Relaxed structures: β-Al0.25Ga1.75O3/β-Al1.5In0.5O3 on β-Al0.5Ga1.5O3(001)

Each layer is strained to the substrate's lattice, and an alloy is one ordered cell. In a superlattice, the layers' middles were held while the interfaces relaxed.

A superlattice of the two layers (Al18Ga17In5O60), relaxed in r2SCAN:
100
Lattice="12.142 0 0 0 3.007 0 5.5405 0 28.3221" pbc="T T T"
O 1.766 0 0.511
O 7.9 1.504 0.676
Ga 10.746 0 1.136
Ga 4.749 1.504 1.236
O 5.766 0 1.474
O 11.719 1.504 1.488
Ga 1.493 1.504 1.704
Al 7.585 0 1.804
O 9.388 0 2.425
O 3.362 1.504 2.457
O 7.384 1.504 3.139
O 1.322 0 3.155
Ga 9.25 1.504 3.839
Ga 3.186 0 3.868
O 5.101 0 4.196
O 11.129 1.504 4.204
Ga 12.14 0 4.475
Ga 6.112 1.504 4.513
O 8.855 0 4.999
O 2.842 1.504 5.035
O 12.603 0 6.243
O 6.503 1.504 6.306
Ga 9.332 0 6.769
Ga 3.336 1.504 6.802
O 4.345 0 7.09
O 10.336 1.504 7.065
Al 6.17 0 7.415
Ga 12.247 1.504 7.405
O 7.988 0 8.06
O 1.994 1.504 8.098
O 12.077 0 8.803
O 5.985 1.504 8.761
Ga 13.967 0 9.504
Ga 7.849 1.504 9.467
O 3.719 0 9.841
O 9.744 1.504 9.81
Ga 10.743 0 10.105
Ga 4.741 1.504 10.172
O 7.437 0 10.63
O 13.624 1.504 10.669
O 11.165 0 11.877
O 5.161 1.504 11.985
Ga 7.9 0 12.41
Ga 14.182 1.504 12.4
O 8.899 1.504 12.653
O 3.031 0 12.783
Ga 10.779 1.504 13.025
Al 4.876 0 13.135
O 12.759 1.504 13.591
O 6.662 0 13.808
O 10.557 0 14.434
O 4.74 1.504 14.507
In 12.652 0 15.115
Al 6.564 1.504 15.206
O 8.412 1.504 15.449
O 14.738 0 15.549
Al 9.308 0 15.748
Al 3.491 1.504 15.777
O 6.314 0 16.355
O 12.165 1.504 16.436
O 9.696 0 17.482
O 3.96 1.504 17.453
Al 6.725 0 18.112
Al 12.678 1.504 18.068
O 13.547 0 18.375
O 7.622 1.504 18.362
Al 9.443 1.504 18.623
In 15.661 0 18.821
O 11.319 1.504 19.186
O 5.58 0 19.519
O 9.254 0 20.038
O 15.657 1.504 20.371
In 11.315 0 20.736
Al 5.391 1.504 20.934
O 13.429 0 21.182
O 7.212 1.504 21.195
Al 8.095 0 21.437
Al 14.305 1.504 21.505
O 5.11 0 22.069
O 10.928 1.504 22.099
O 8.473 0 23.183
O 14.797 1.504 23.153
Al 11.42 1.504 23.748
Al 5.488 0 23.816
O 12.289 0 24.065
O 6.374 1.504 24.071
Al 8.208 1.504 24.327
In 14.378 0 24.52
O 10.08 1.504 24.904
O 16.461 0 25.193
O 8.019 0 25.736
O 14.387 1.504 26.07
In 10.094 0 26.476
Al 16.272 1.504 26.558
O 12.217 0 26.921
O 5.946 1.504 26.899
Al 6.851 0 27.11
Al 13.081 1.504 27.291
O 15.941 0 27.664
O 9.699 1.504 27.84
